Relaxed structures: Rh3Al on amorphous ZrO2

The learned potential PET-MAD made the oxide and the electrode by melting and quenching. DFT then relaxed the atoms toward forces of 0.1 eV/Å.

A periodic stack of oxide and electrode (Al21O84Rh63Zr42), relaxed in r2SCAN:
210
Lattice="10.5 0 0 0 10.5 0 0 0 25.6527" pbc="T T T"
Zr 3.375 2.549 0.12
Zr 1.075 5.945 0.246
Zr 9.369 9.309 0.625
O 8.029 7.597 0.724
Zr 10.02 2.303 0.842
Zr 6.741 1.026 0.999
O 0.452 4.199 1.067
O 0.214 7.708 1.144
O 5.213 2.688 1.211
O 4.978 8.045 1.198
O 0.237 0.334 1.27
O 3.468 0.409 1.256
O 7.951 2.769 1.399
Zr 6.681 4.382 1.833
O 4.811 5.551 1.828
O 7.664 9.825 1.77
O 2.578 2.666 2.041
O 2.056 6.004 2.133
O 2.535 8.709 2.214
Zr 7.064 7.916 2.405
Zr 1.886 0.142 2.532
Zr 3.796 7.13 2.767
O 10.38 2.487 2.925
O 7.573 5.886 2.856
O 5.906 0.919 2.979
Zr 1.292 4.082 3.068
Zr 0.757 7.54 3.147
Zr 4.361 2.399 3.267
O 8.812 8.015 3.528
O 10.446 5.666 3.555
O 5.964 3.723 3.667
O 0.517 9.532 3.668
O 5.49 7.67 3.817
O 8.594 0.665 4.098
O 2.929 0.971 4.091
O 3.2 4.082 4.058
O 2.458 7.226 4.386
Zr 8.79 6.141 4.638
Zr 6.63 0.62 4.881
Zr 9.577 2.346 4.902
O 0.849 3.484 5.038
O 8.517 4.157 4.955
Zr 9.562 9.611 5.152
O 4.986 2.029 5.312
O 10.333 7.537 5.498
O 7.516 9.265 5.529
O 5.042 9.882 5.459
Zr 6.457 3.892 5.726
O 6.889 6.124 5.658
Zr 5.806 7.949 5.87
O 10.271 0.811 6.038
O 7.553 2.089 5.98
Zr 2.696 3.939 5.992
O 1.995 9.634 6.045
Zr 3.465 0.459 6.073
Zr 1.86 7.646 6.378
O 4.622 4.51 6.576
O 1.845 5.548 6.749
O 4.027 7.673 6.739
O 2.54 2.148 6.864
Rh 7.494 9.145 7.725
Rh 0.597 10.194 7.712
Rh 7.136 6.486 7.819
Rh 9.894 7.416 7.774
Rh 7.059 1.206 8.05
Rh 7.23 3.671 8.301
Al 1.688 1.85 8.435
Al 4.924 4.588 8.362
Al 1.369 5.554 8.48
Al 4.151 8.072 8.499
Al 9.129 5.252 8.615
Rh 9.58 1.433 9.025
Rh 1.661 7.965 9.118
Rh 5.436 10.078 9.197
Rh 2.922 10.298 9.153
Al 9.482 9.326 9.327
Rh 0.258 3.59 9.597
Rh 2.861 3.759 9.658
Rh 5.011 2.17 9.814
Rh 3.825 6.177 9.885
Rh 7.362 7.914 9.974
Rh 6.634 5.416 10.108
Rh 7.644 0.148 10.299
Rh 9.911 7.158 10.544
Rh 7.519 2.725 10.723
Rh 0.909 9.793 10.829
Rh 1.54 5.721 10.926
Rh 1.906 1.706 11.04
Rh 8.981 4.832 11.025
Rh 3.333 8.449 11.181
Al 4.108 0.366 11.311
Al 9.798 1.329 11.441
Rh 4.368 4.253 11.605
Al 5.351 6.808 11.747
Rh 6.007 9.242 11.753
Rh 9.011 9.272 11.994
Al 5.792 2.318 12.389
Rh 7.975 6.954 12.405
Al 1.17 7.895 12.505
Rh 6.794 4.673 12.588
Al 1.908 4.088 12.742
Rh 7.692 0.809 13.029
Rh 9.08 3.203 12.989
Rh 10.402 5.589 12.959
Rh 2.335 10.281 13.038
Rh 3.167 6.334 13.119
Rh 3.437 2.154 13.171
Rh 0.783 1.941 13.467
Al 4.143 8.553 13.607
Rh 5.164 0.255 13.774
Al 10.426 10.118 13.916
Rh 7.182 8.981 14.111
Rh 4.652 4.316 14.222
Rh 5.797 6.718 14.22
Rh 9.745 7.758 14.161
Rh 7.027 3.012 14.6
Rh 8.305 5.416 14.578
Rh 1.97 8.404 14.978
Rh 9.137 1.477 15.09
Rh 1.351 5.881 15.138
Rh 2.403 3.411 15.255
Rh 10.277 3.801 15.269
Rh 3.091 0.281 15.543
Al 4.779 2.211 15.648
Al 3.74 6.5 15.704
Rh 6.831 0.561 15.781
Al 0.939 1.448 15.948
Rh 4.961 8.749 15.945
Rh 8.952 9.481 16.017
Rh 7.484 7.3 16.159
Rh 6.346 5.058 16.263
Al 10.034 7.276 16.521
Rh 4.117 4.327 16.978
Al 7.409 2.854 17.054
Rh 8.914 5.099 17.143
Rh 0.747 9.763 17.099
Rh 1.532 4.573 17.352
Rh 1.746 7.153 17.444
Rh 4.86 0.412 17.532
Rh 2.772 2.021 17.519
Rh 6.956 9.295 17.644
Rh 8.857 0.935 17.689
Al 3.148 9.177 17.656
Al 10.22 2.974 17.772
O 6.726 3.204 18.688
O 4.684 5.15 18.89
Zr 6.542 6.296 19.115
O 8.394 5.387 19.27
O 5.505 0.901 19.447
O 6.981 8.247 19.433
O 3.296 2.185 19.547
O 1.825 4.688 19.483
Zr 10.463 5.658 19.487
O 1.237 7.26 19.599
O 3.031 9.024 19.564
O 10.266 3.297 19.656
Zr 0.731 9.398 19.67
O 8.309 1.339 19.762
Zr 5.064 3.236 19.835
Zr 3.211 6.224 20.014
Zr 8.225 3.318 20.146
Zr 7.168 10.241 20.193
Zr 3.75 0.223 20.308
O 1.399 0.691 20.389
O 9.299 9.337 20.37
Zr 1.639 2.81 20.539
O 5.09 6.953 20.601
O 6.514 4.566 20.854
O 3.553 4.198 21.148
O 10.157 5.456 21.436
O 5.4 9.864 21.539
O 5.731 2.319 21.619
O 2.885 6.6 21.978
O 0.78 8.693 22.048
O 3.255 1.014 22.124
O 8.598 3.087 22.137
O 7.768 0.148 22.302
Zr 5.483 7.867 22.395
Zr 9.284 9.202 22.402
O 1.352 3.232 22.522
O 7.561 7.893 22.492
Zr 6.239 4.013 22.873
O 10.241 0.478 23.115
Zr 2.987 4.63 23.073
Zr 5.152 1.026 23.22
Zr 9.888 4.643 23.241
O 7.848 5.22 23.266
O 4.908 5.564 23.311
O 3.896 8.81 23.344
Zr 2.055 7.869 23.35
Zr 1.69 0.871 23.573
Zr 8.566 1.605 23.564
O 4.297 3.062 23.715
O 1.328 5.775 23.776
O 6.677 2.259 24.062
O 5.888 7.561 24.436
O 9.269 8.599 24.396
O 3.601 0.853 24.536
Zr 7.875 6.894 24.478
O 9.618 3.053 24.557
O 1.794 9.595 24.572
O 9.692 5.901 24.877
O 1.451 2.055 25.178
O 5.742 10.478 25.182
O 3.11 4.64 25.32
O 2.901 7.303 25.289
O 8.618 0.75 25.521
Zr 4.755 6.163 25.501
O 6.618 5.276 25.624
Zr 3.831 9.411 25.579

A periodic stack of oxide and electrode (Al21O84Rh63Zr42), relaxed in r2SCAN:
210
Lattice="10.5 0 0 0 10.5 0 0 0 26.0586" pbc="T T T"
Zr 7.135 0.943 0.18
Zr 1.834 3.226 0.206
Zr 6.826 5.92 0.448
Zr 9.115 3.339 0.594
O 2.482 1.304 0.771
O 0.375 4.647 1.02
O 2.961 6.821 0.987
O 5.147 1.192 1.299
Zr 8.907 8.693 1.264
O 0.006 2.179 1.441
Zr 1.885 8.61 1.382
O 10.454 7.176 1.456
O 7.473 2.612 1.567
O 8.344 5.036 1.609
O 3.039 3.586 1.948
O 0.153 9.695 1.928
O 8.083 0.054 2.005
O 5.648 5.149 1.982
O 7.594 7.623 2.356
O 3.162 9.926 2.368
Zr 3.531 1.577 2.526
Zr 3.487 5.46 2.682
Zr 10.234 5.642 2.837
Zr 10.283 0.892 2.971
Zr 7.002 4.121 3.063
O 2.046 7.976 3.427
O 5.703 9.509 3.504
Zr 6.89 0.674 3.624
O 1.575 1.504 3.627
O 5.737 2.506 3.553
O 1.57 5.462 3.626
O 4.491 7.01 3.755
O 8.689 1.77 3.973
O 8.957 4.498 3.962
Zr 3.774 9.038 4.1
Zr 6.805 7.914 4.213
O 4.206 4.391 4.317
O 9.914 7.052 4.36
O 3.854 0.791 4.545
O 8.011 9.546 4.544
O 6.761 5.732 4.584
O 10.444 0.066 5.118
Zr 1.328 7.156 5.193
Zr 4.914 2.535 5.492
Zr 1.849 0.835 5.623
O 6.631 1.318 5.605
Zr 4.808 5.847 5.647
O 2.475 9.225 5.671
Zr 8.636 5.566 5.77
O 5.278 8.026 5.847
Zr 8.845 1.815 6.045
O 2.868 2.692 6.042
O 2.751 5.974 6.138
O 7.936 7.502 6.109
O 0.142 5.451 6.25
Zr 9.237 9.099 6.156
O 0.299 2.463 6.368
O 8.07 3.656 6.413
O 5.42 4.094 6.58
O 0.376 8.082 6.806
Zr 1.566 4.159 6.856
O 8.755 0.159 7.233
Al 5.212 8.181 7.665
Rh 3.059 9.534 7.81
Rh 2.955 1.797 7.95
Rh 5.705 5.326 8.245
Rh 3.234 6.673 8.241
Al 7.885 3.683 8.252
Rh 9.544 5.495 8.346
Rh 7.536 7.258 8.297
Al 1.039 8.007 8.521
Rh 10.443 2.766 8.638
Al 4.964 0.672 8.72
Rh 7.887 1.197 8.799
Rh 3.602 4.054 8.814
Rh 9.364 9.348 9.411
Rh 1.367 5.125 9.503
Rh 6.513 9.523 9.513
Rh 1.576 0.442 9.63
Rh 5.196 7.151 10.021
Rh 7.559 5.43 10.165
Al 5.708 3.812 10.284
Al 9.768 1.092 10.445
Rh 3.757 9.572 10.417
Rh 3.825 1.9 10.515
Rh 10.23 6.955 10.506
Al 9.666 4.214 10.633
Rh 2.542 7.155 10.736
Rh 1.351 2.773 10.79
Al 7.703 7.785 10.822
Rh 6.536 1.499 10.861
Al 0.878 9.064 11.038
Rh 3.336 4.495 11.274
Al 6.033 9.841 11.979
Rh 7.696 3.539 12.193
Rh 0.957 5.202 12.321
Rh 5.683 5.586 12.296
Rh 9.115 9.056 12.292
Rh 0.998 0.616 12.39
Rh 4.425 7.93 12.354
Rh 8.545 1.059 12.53
Rh 5.106 3.006 12.543
Rh 8.569 6.076 12.533
Rh 3.652 0.514 12.719
Rh 10.299 2.96 12.845
Rh 2.535 2.849 13.205
Al 3.11 5.954 13.197
Al 0.094 7.362 13.162
Rh 2.169 8.762 13.217
Rh 6.758 7.878 13.409
Rh 6.236 1.148 13.73
Al 7.015 5.239 14.387
Al 10.084 0.799 14.545
Rh 8.297 2.701 14.547
Rh 9.887 4.921 14.494
Rh 4.806 9.523 14.457
Rh 4.55 4.308 14.615
Rh 8.039 9.861 14.576
Rh 1.98 0.424 14.847
Rh 4.548 6.958 14.873
Rh 1.52 6.625 15.033
Rh 8.708 7.199 15.122
Rh 4.186 1.591 15.257
Rh 1.964 4.16 15.29
Rh 0.142 8.906 15.273
Al 2.744 8.733 15.744
Al 6.233 2.927 15.934
Rh 10.431 2.928 16.037
Al 6.476 8.068 16.035
Rh 6.204 0.139 16.34
Rh 8.229 4.469 16.558
Rh 5.903 5.53 16.698
Rh 8.331 1.393 16.823
Al 3.245 5.865 16.799
Rh 2.186 1.877 16.943
Al 10.289 5.9 16.882
Rh 0.164 0.371 16.966
Rh 8.535 9.304 17.024
Rh 4.068 3.52 17.173
Rh 4.378 8.003 17.437
Rh 1.428 7.651 17.586
Al 4.22 0.692 17.69
Rh 7.903 6.875 17.737
Rh 1.427 4.255 17.924
Rh 6.165 2.144 18.186
Al 9.536 2.986 18.216
O 4.199 9.78 18.838
O 8.037 8.682 18.939
Zr 10.023 8.449 19.545
O 5.735 3.434 19.736
O 1.661 8.376 19.668
Zr 6.199 9.47 19.734
O 9.095 3.266 19.886
O 2.146 4.306 19.88
Zr 2.762 6.519 19.866
O 9.983 10.373 20.025
O 9.495 6.431 20.2
Zr 0.122 4.639 20.525
O 7.16 0.524 20.625
Zr 3.914 3.324 20.606
Zr 2.995 9.808 20.658
O 2.822 1.501 20.857
O 3.908 7.9 20.855
Zr 7.319 3.537 21.044
O 6.661 7.981 20.985
O 4.005 5.397 21.182
O 4.876 10.227 21.319
O 1.353 6.198 21.351
O 6.75 5.394 21.495
Zr 8.927 0.169 21.676
O 9.593 8.6 21.876
O 5.569 2.801 22.139
O 9.024 4.555 22.111
Zr 8.521 6.596 22.052
Zr 5.324 6.885 22.096
O 0.819 3.62 22.241
O 1.819 9.896 22.317
O 8.024 2.116 22.436
Zr 5.901 0.799 22.679
O 10.388 1.136 22.682
O 3.244 3.407 22.705
Zr 1.956 1.629 22.775
Zr 2.279 5.222 22.975
O 7.387 10.002 23.123
Zr 0.758 8.373 23.321
O 7.128 6.988 23.41
O 2.421 7.315 23.44
Zr 9.619 2.972 23.496
O 10.129 6.648 23.49
O 3.728 0.874 23.581
O 4.969 8.31 23.6
O 4.301 5.633 23.817
Zr 5.039 3.633 24.121
O 5.923 1.777 24.621
O 1.024 2.413 24.57
Zr 6.907 8.581 24.633
O 9.401 4.475 24.936
O 1.667 5.147 24.904
Zr 3.786 7.452 25.053
O 8.618 2.001 25.219
O 6.477 4.512 25.217
O 0.641 8.25 25.328
O 3.692 3.034 25.394
Zr 10.432 6.194 25.544
O 5.754 10.018 25.532
Zr 4.046 0.68 25.588
O 8.277 9.749 25.702
O 8.379 7.19 25.819
O 3.096 9.25 25.776
O 5.627 7.381 25.934

A periodic stack of oxide and electrode (Al21O84Rh63Zr42), relaxed in r2SCAN:
210
Lattice="10.5 0 0 0 10.5 0 0 0 25.9226" pbc="T T T"
Zr 3.892 4.005 0.103
O 5.766 5.152 0.139
Zr 7.493 1.958 0.218
O 9.37 3.32 0.236
O 1.681 8.143 0.393
O 0.845 0.719 0.726
O 2.807 5.6 0.917
O 9.671 8.767 0.877
O 6.107 0.152 0.988
O 8.638 0.475 0.976
O 3.436 10.22 1.257
O 8.128 5.688 1.382
Zr 5.997 6.649 1.448
O 1.181 3.232 1.66
O 4.552 8.019 1.781
O 7.247 8.268 1.84
O 7.298 3.006 1.923
O 0.127 5.724 2
Zr 2.508 1.566 2.051
O 3.877 3.482 2.19
Zr 9.232 7.267 2.258
Zr 2.463 8.461 2.278
Zr 9.41 3.865 2.39
Zr 9.998 10.468 2.409
Zr 2.01 4.916 2.837
Zr 5.314 9.806 2.761
O 1.583 10.428 2.981
O 4.274 1.129 3.101
Zr 5.685 2.642 3.103
O 9.836 1.898 3.223
O 5.807 5.863 3.22
O 0.281 8.401 3.17
O 2.385 6.814 3.439
O 6.619 0.839 3.644
O 8.255 4.572 3.799
O 3.629 9.228 3.894
O 8.912 9.876 4.002
O 0.295 4.201 4.1
O 2.165 2.062 4.261
O 8.66 7.135 4.321
O 6.221 8.854 4.496
O 2.903 4.771 4.763
Zr 6.328 6.806 4.847
O 5.477 3.185 4.928
Zr 2.469 10.485 4.949
Zr 0.177 2.302 5.136
Zr 10.153 8.531 5.221
Zr 7.348 10.344 5.241
Zr 9.3 5.22 5.372
O 0.45 0.305 5.483
O 0.389 6.553 5.59
Zr 2.669 6.645 5.729
O 4.612 6.945 5.73
Zr 3.421 3.091 5.761
O 1.798 8.678 5.868
O 8.964 3.139 5.954
O 7.239 5.57 6.236
O 3.572 0.994 6.352
O 8.563 9.181 6.443
O 6.824 1.215 6.625
O 1.52 3.204 6.562
Zr 6.742 3.22 6.781
O 4.657 3.817 7.139
Rh 10.336 6.652 7.75
Al 1.559 8.612 7.805
Rh 9.128 3.827 8.028
Al 1.139 4.262 7.989
Al 7.762 5.881 8.004
Al 3.636 0.356 8.061
Al 9.141 8.863 8.099
Rh 2.552 6.378 8.438
Rh 4.091 8.5 8.362
Al 4.446 4.879 8.543
Rh 0.447 0.188 8.611
Rh 6.493 1.062 8.784
Rh 6.711 3.96 9.349
Rh 6.529 8.994 9.522
Rh 5.901 6.574 9.576
Rh 2.483 1.51 9.837
Rh 0.247 2.769 9.902
Rh 8.518 7.26 9.868
Al 8.383 2.071 9.958
Al 4.824 2.413 10.017
Rh 2.465 4.153 10.036
Rh 2.081 9.254 10.18
Rh 8.876 9.955 10.222
Rh 0.598 6.617 10.262
Rh 9.045 4.752 10.409
Rh 4.576 10.443 10.381
Al 4.138 7.969 10.715
Rh 0.446 0.527 11.193
Rh 4.761 4.623 11.171
Rh 6.818 0.559 11.375
Rh 7.027 5.711 11.726
Rh 2.708 6.053 11.786
Al 0.215 8.567 11.835
Rh 6.917 3.147 11.882
Al 0.496 4.761 11.862
Al 7.309 8.484 11.981
Rh 1.633 2.639 12.138
Al 2.822 0.352 12.172
Rh 9.458 2.592 12.312
Rh 9.279 6.616 12.32
Rh 4.539 2.124 12.514
Rh 5.082 7.073 12.745
Rh 2.704 8.392 12.802
Rh 8.991 10.47 12.849
Rh 5.076 9.775 12.904
Al 3.102 4.112 13.428
Rh 0.897 6.66 13.673
Rh 0.922 10.188 13.741
Rh 5.589 4.685 13.759
Al 7.398 1.749 13.862
Rh 8.189 4.309 13.91
Rh 7.28 6.958 14.093
Rh 0.364 3.995 14.202
Rh 2.501 1.831 14.437
Rh 3.295 6.328 14.443
Rh 9.51 8.44 14.405
Rh 7.118 9.676 14.459
Rh 3.325 9.902 14.748
Rh 9.989 1.575 14.789
Rh 5.223 1.334 15.023
Rh 5.137 8.067 15.352
Rh 9.385 6.099 15.467
Rh 1.418 8.173 15.741
Rh 3.984 3.756 15.806
Rh 6.645 3.487 15.9
Rh 1.276 5.514 16.037
Al 5.62 5.754 16.146
Rh 1.324 0.241 16.284
Rh 7.832 1.067 16.267
Rh 9.256 3.597 16.374
Rh 7.729 8.003 16.433
Rh 1.312 2.937 16.538
Al 9.578 9.719 16.624
Al 5.969 9.94 16.736
Al 3.331 1.508 16.822
Rh 3.39 6.731 16.964
Rh 3.474 9.391 17.188
Rh 7.773 5.59 17.363
Rh 9.997 7.347 17.602
Rh 5.513 1.604 17.697
Rh 10.058 1.45 17.782
Al 2.781 4.363 17.85
Rh 5.692 7.689 17.932
Al 7.756 2.838 18.159
O 1.943 5.81 18.732
O 2.692 9.565 19.131
O 3.946 4.279 19.23
O 10.136 8.42 19.608
Zr 4.74 9.849 19.561
Zr 0.901 10.143 19.649
O 4.984 1.387 19.729
O 7.258 3.593 19.709
O 4.8 7.732 19.818
Zr 3.547 6.265 19.951
Zr 0.361 6.426 19.96
O 9.834 4.604 20.063
Zr 5.234 3.217 20.318
O 1.655 1.451 20.507
Zr 8.152 8.4 20.605
O 6.491 9.533 20.659
O 7.013 6.35 20.781
Zr 0.497 3.046 20.884
O 2.045 7.31 20.963
O 1.622 4.695 21.191
Zr 8.175 4.663 21.235
O 9.061 10.023 21.517
O 4.273 5.428 21.646
O 9.464 6.827 21.603
O 3.984 9.972 21.583
O 1.407 9.823 21.746
O 3.984 2.699 21.934
O 9.284 2.77 21.959
O 6.347 3.99 22.03
O 6.779 1.22 22.243
Zr 2.635 0.922 22.364
Zr 5.939 6.371 22.455
O 7.297 8.186 22.623
Zr 2.506 8.281 22.688
Zr 5.744 9.756 22.689
O 4.611 7.889 22.805
Zr 8.735 0.901 22.879
O 1.535 2.633 22.867
Zr 2.785 4.353 22.858
O 7.781 5.634 23.286
Zr 5.75 2.594 23.481
O 4.525 0.88 23.588
Zr 9.091 7.396 23.586
O 2.557 6.335 23.682
O 0.682 7.95 23.896
O 4.454 4.153 24.059
O 2.403 10.027 24.133
O 10.381 1.108 24.286
O 9.123 9.352 24.314
O 7.413 0.624 24.541
O 7.436 3.296 24.508
O 5.655 9.294 24.798
O 1.86 4.227 24.901
O 9.922 5.875 24.864
Zr 0.524 9.693 25.144
O 7.638 7.285 25.24
Zr 8.008 5.092 25.342
Zr 1.398 6.322 25.329
Zr 0.751 2.535 25.509
Zr 4.484 0.304 25.573
O 5.396 2.263 25.687
O 2.895 2.078 25.905
Zr 7.598 9.325 25.858

A periodic stack of oxide and electrode (Al21O84Rh63Zr42), relaxed in r2SCAN:
210
Lattice="10.5 0 0 0 10.5 0 0 0 25.7258" pbc="T T T"
O 6.19 3.831 0.015
Zr 7.744 5.345 0.113
Zr 6.816 1.795 0.202
O 8.669 3.016 0.168
O 8.2 0.063 0.251
Zr 4.145 6.456 0.261
Zr 4.064 9.926 0.359
O 2.297 5.951 0.691
O 10.474 1.325 1.087
O 0.373 3.906 1.235
O 8.308 7.285 1.172
O 3.593 8.198 1.395
O 0.081 9.082 1.351
O 2.698 0.445 1.498
O 5.178 1.098 1.477
O 5.932 9.061 1.686
O 3.061 3.618 1.796
O 8 4.626 2.03
O 5.301 6.117 1.968
O 0.295 6.574 1.957
O 7.517 1.788 2.243
Zr 9.278 2.857 2.212
Zr 1.659 4.945 2.446
Zr 0.922 0.145 2.539
Zr 3.746 2.047 2.696
Zr 9.461 7.747 2.93
Zr 6.626 0.06 3.013
Zr 4.641 7.802 3.141
O 8.438 9.576 3.204
Zr 6.543 5.045 3.343
O 10.082 1.401 3.63
O 2.839 6.493 3.625
O 5.154 3.552 3.729
O 10.337 3.991 3.693
O 2.175 1.326 3.827
O 7.964 6.583 3.991
O 0.404 9.2 4.039
O 5.029 0.975 4.148
O 2.388 3.942 4.345
O 5.963 8.934 4.284
O 3.324 8.965 4.322
O 5.39 6.32 4.636
O 0.03 6.668 4.628
O 7.663 3.864 4.686
O 7.492 0.913 4.945
Zr 0.902 2.581 4.952
Zr 1.794 7.716 4.972
Zr 9.205 10.386 5.056
Zr 9.348 5.091 5.247
Zr 6.117 2.467 5.303
Zr 3.761 5.053 5.33
Zr 7.006 7.549 5.725
Zr 4.451 9.94 5.817
O 8.539 8.743 5.925
O 0.131 0.923 6.095
O 0.082 3.966 6.291
O 5.193 3.98 6.31
O 2.645 6.483 6.258
O 7.987 5.916 6.627
O 5.454 8.417 6.631
O 4.967 1.304 6.705
Rh 1.621 3.276 7.62
Al 0.766 0.848 7.768
Rh 2.837 9.612 7.83
Al 3.788 1.975 7.959
Rh 3.1 5.405 7.989
Al 7.595 5.33 8.271
Rh 6.452 1.192 8.426
Rh 5.515 3.875 8.4
Rh 4.956 7.864 8.512
Rh 8.112 3.011 9.003
Rh 9.279 7.516 9.014
Rh 9.04 0.631 9.178
Rh 7.151 9.262 9.172
Rh 0.583 9.351 9.223
Rh 2.466 7.555 9.302
Al 0.993 5.34 9.375
Rh 0.21 2.716 9.643
Al 4.662 10.032 9.672
Rh 2.414 0.975 9.802
Al 4.735 5.666 9.892
Rh 2.848 3.659 9.964
Rh 6.954 6.854 10.055
Rh 9.162 5.218 10.238
Rh 4.881 2.097 10.372
Rh 6.784 4.121 10.824
Al 9.031 9.181 10.834
Rh 6.926 0.72 10.939
Rh 0.42 7.155 11.069
Rh 4.342 7.838 11.151
Al 2.03 9.272 11.237
Al 8.871 2.373 11.318
Rh 0.184 0.545 11.357
Rh 2.621 5.861 11.434
Rh 0.566 4.127 11.786
Rh 6.77 8.827 11.9
Rh 3.944 0.1 11.976
Rh 4.509 4.247 12.001
Al 2.134 2.071 12.109
Rh 8.615 6.961 12.28
Rh 6.182 6.256 12.48
Rh 8.692 4.39 12.798
Rh 8.503 0.205 12.958
Rh 6.921 2.475 13.025
Rh 10.315 8.823 12.998
Rh 2.366 7.803 13.158
Rh 5.968 0.204 13.513
Rh 4.28 2.219 13.514
Al 4.942 8.38 13.516
Rh 1.679 0.007 13.622
Rh 10.275 2.041 13.581
Rh 2.362 4.201 13.582
Rh 0.231 6.206 13.583
Rh 4.094 6.001 14.063
Al 5.999 4.422 14.152
Rh 7.938 8.516 14.318
Rh 8.255 5.762 14.822
Al 0.21 4.099 14.886
Al 3.83 0.306 15.117
Rh 2.014 2.15 15.114
Rh 9.886 10.167 15.142
Al 8.226 2.802 15.207
Al 1.188 8.312 15.231
Rh 6.139 7.019 15.498
Rh 5.855 1.905 15.643
Rh 3.678 8.32 15.59
Rh 1.944 5.822 15.678
Rh 3.943 3.77 15.761
Rh 5.981 9.621 15.765
Rh 9.786 7.321 16.29
Rh 10.289 1.906 16.423
Rh 6.514 4.369 16.446
Rh 1.764 10.348 16.475
Rh 7.984 0.678 16.842
Rh 9.432 4.452 16.843
Al 4.202 5.917 16.781
Rh 3.463 1.692 17.335
Rh 1.523 3.794 17.39
Rh 7.701 8.608 17.397
Al 7.779 6.193 17.453
Al 10.048 9.582 17.489
Al 5.567 0.504 17.687
Rh 2.446 7.668 17.699
Al 0.616 6.089 17.848
Rh 5.216 7.807 17.842
O 0.344 9.8 19.117
O 7.731 5.763 19.228
O 1.389 2.901 19.326
O 5.768 0.211 19.44
O 3.125 1.04 19.401
Zr 7.883 0.353 19.514
O 7.546 2.335 19.56
O 0.184 6.361 19.631
O 4.902 4.251 19.76
O 2.679 7.902 19.807
O 5.261 8.166 19.898
Zr 1.062 0.994 20.129
Zr 6.939 4.062 20.07
Zr 4.102 6.327 20.129
Zr 7.269 7.522 20.073
Zr 0.44 4.446 20.283
Zr 0.743 8.229 20.308
Zr 4.074 9.866 20.381
Zr 3.488 2.898 20.452
O 8.648 9.011 20.483
O 9.636 1.205 20.706
O 2.544 4.891 20.673
O 9.006 4.134 21.056
O 5.878 6.245 21.343
O 2.082 9.914 21.286
O 4.31 1.174 21.716
O 1.785 2.236 21.67
O 7.276 0.305 21.771
O 6.669 3.281 21.907
O 8.367 6.986 21.94
O 3.475 6.961 22.139
Zr 8.459 2.065 22.243
O 0.578 5.287 22.179
O 4.702 9.131 22.244
O 0.332 8.407 22.256
O 3.886 3.635 22.43
Zr 8.8 9.094 22.589
Zr 9.137 5.366 22.849
Zr 2.5 5.232 22.912
Zr 5.647 0.335 23.13
Zr 5.466 7.254 23.182
Zr 2.424 8.671 23.252
O 9.383 0.347 23.39
O 9.579 3.284 23.41
Zr 2.778 1.904 23.472
O 6.928 8.771 23.495
Zr 5.664 3.741 23.66
O 7.328 5.069 23.774
O 7.088 1.866 23.876
O 4.455 5.495 24.097
O 1.748 6.797 24.066
O 3.341 10.455 24.084
O 1.962 3.735 24.247
O 4.677 2.066 24.343
O 1.044 1.355 24.488
O 4.091 8.082 24.613
O 9.28 8.463 24.67
O 9.685 5.665 24.919
O 1.323 9.073 24.918
Zr 0.187 3.09 25.123
O 5.844 10.318 25.128
O 6.314 6.901 25.242
Zr 10.203 10.375 25.27
Zr 0.498 7.234 25.706
Zr 7.356 8.721 25.697
